Relaxed point defects in LiBiTe24Ag5Ta5Cs12 (F222)

Each is one defect in a periodic cell, named by the atoms that it adds and removes. Nearby atoms may have rearranged, and its site needn't be the most stable one. Unless it was free, the lattice is the bulk crystal's, which may come from another functional.

One Ag vacancy (Ag9Bi2Cs24Li2Ta10Te48, net moment 0.8 μB), relaxed in r2SCAN:
95
Lattice="-12.9885 0 0 -29.224 0 13.4341 3.2471 23.3282 0" pbc="T T T"
Bi -9.743 0.003 0.002
Li -6.495 -0.001 0.002
Bi -3.249 0.001 0
Li -0.001 0.004 0
Ag -9.743 7.78 0
Ag -3.249 7.782 0.001
Ta 0.001 7.811 0.009
Ta -9.742 15.512 -0.001
Ta -3.248 15.532 -0.001
Ag -6.496 15.553 0.008
Te -7.952 6.264 1.541
Te -11.497 9.346 1.532
Te -5.016 9.342 1.525
Te -11.238 13.98 1.52
Te -4.727 13.997 1.533
Te -1.782 17.071 1.545
Te -14.45 6.284 1.569
Te -8.294 17.047 1.565
Te -14.632 1.602 1.685
Te -8.134 1.601 1.687
Te -8.104 21.732 1.686
Te -1.606 21.728 1.685
Cs -11.286 3.931 1.782
Cs -4.785 3.938 1.776
Cs -11.445 19.396 1.776
Cs -4.96 19.398 1.783
Cs -14.608 11.674 1.859
Cs -8.124 11.655 1.865
Cs -16.236 0 4.919
Cs -19.501 7.816 4.875
Cs -12.942 7.874 4.898
Cs -9.79 15.448 4.892
Cs -16.208 15.512 4.877
Cs -19.48 23.325 4.92
Te -19.324 2.389 5.156
Te -12.83 2.384 5.161
Te -22.873 5.462 5.194
Te -16.375 5.465 5.196
Te -16.125 10.107 5.168
Te -22.601 10.218 5.224
Te -13.104 13.1 5.224
Te -19.589 13.221 5.173
Te -19.34 17.858 5.192
Te -12.844 17.862 5.192
Te -16.392 20.936 5.156
Te -9.898 20.94 5.157
Ta -24.351 3.923 6.721
Ag -21.104 3.901 6.719
Ta -17.857 3.927 6.72
Ag -14.61 3.901 6.719
Ta -21.057 11.661 6.716
Ag -17.857 11.661 6.715
Ta -14.657 11.664 6.714
Ta -24.354 19.401 6.718
Ag -21.106 19.423 6.714
Ta -17.859 19.397 6.717
Ag -14.612 19.423 6.719
Te -25.831 5.462 8.245
Te -19.339 5.468 8.241
Te -26.095 10.226 8.206
Te -22.612 13.097 8.205
Te -22.874 17.862 8.242
Te -16.379 17.857 8.24
Te -29.379 2.389 8.283
Te -22.881 2.384 8.279
Te -19.587 10.107 8.264
Te -16.127 13.221 8.258
Te -25.822 20.94 8.277
Te -19.327 20.936 8.278
Cs -19.482 -0.002 8.514
Cs -22.775 7.877 8.538
Cs -25.926 15.446 8.54
Cs -22.729 23.325 8.519
Cs -29.2 7.819 8.56
Cs -19.511 15.51 8.556
Cs -34.1 11.674 11.573
Cs -27.596 11.654 11.567
Te -34.08 1.599 11.748
Te -27.584 1.602 11.749
Cs -37.422 3.93 11.655
Cs -30.937 3.937 11.659
Cs -30.76 19.397 11.651
Cs -24.273 19.396 11.659
Te -34.114 21.728 11.754
Te -27.616 21.731 11.75
Te -34.26 6.285 11.865
Te -27.77 6.263 11.895
Te -37.213 9.347 11.903
Te -30.706 9.342 11.909
Te -30.992 13.996 11.9
Te -24.482 13.979 11.913
Te -27.426 17.047 11.868
Te -33.938 17.071 11.889
Ta -35.723 7.812 13.425
Ag -29.224 15.553 13.424
